Relaxed structures: Pm-3m HoHg(110) on Fm-3m CoSi2(110)

1 cell of HoHg(110) on 1 of CoSi2(110), with [001] along [1-10]; the film is strained by +2.5% and +2.5% in the plane and −2.0% along its normal. The learned potential PET-MAD placed the film on the substrate, for up to three pairs of terminations. DFT then relaxed up to 6 Å on each side of the interface, with the rest of the substrate held and the rest of the film rigid, and the same atoms of each slab alone.

The interface (7 Co, 5 Hg, 5 Ho and 14 Si atoms), relaxed in r2SCAN+rVV10:
31
Lattice="3.7533 0 0 0 5.3079 0 0 0 38.4" pbc="T T F"
Co 3.749 0.003 7.388
Si 1.874 1.279 7.457
Si 1.873 4.032 7.452
Si 0 1.322 9.231
Si 0 3.993 9.231
Co 1.876 2.656 9.257
Co 3.751 0.001 11.098
Si 1.876 1.327 11.131
Si 1.876 3.986 11.133
Si 0 1.327 12.982
Co 1.877 2.654 12.982
Si 0 3.981 12.982
Si 1.878 1.307 14.841
Si 1.878 4 14.842
Co 0.002 0 14.873
Si 0.002 1.308 16.745
Co 1.879 2.653 16.693
Si 0.002 3.998 16.745
Si 1.879 1.339 18.537
Si 1.879 3.966 18.537
Co 0.002 5.307 18.735
Ho 0.002 2.65 20.486
Hg 1.882 5.304 20.972
Hg 1.879 2.639 23.192
Ho 0.004 5.293 23.264
Ho 0.003 2.64 25.754
Hg 1.88 5.294 25.754
Hg 1.874 2.636 28.344
Ho 0.009 5.29 28.341
Ho 0.002 2.634 30.88
Hg 1.877 5.289 30.92

The strained slab of Pm-3m HoHg(110) alone (5 Hg and 5 Ho atoms), relaxed in r2SCAN+rVV10:
10
Lattice="3.7533 0 0 0 5.3079 0 0 0 24" pbc="T T F"
Ho 0.007 2.609 6.976
Hg 1.883 5.264 6.987
Hg 1.884 2.604 9.449
Ho 0.006 5.264 9.437
Ho 0.005 2.627 12.005
Hg 1.881 5.281 12.005
Hg 1.875 2.623 14.594
Ho 0.01 5.277 14.591
Ho 0.003 2.621 17.131
Hg 1.878 5.277 17.17
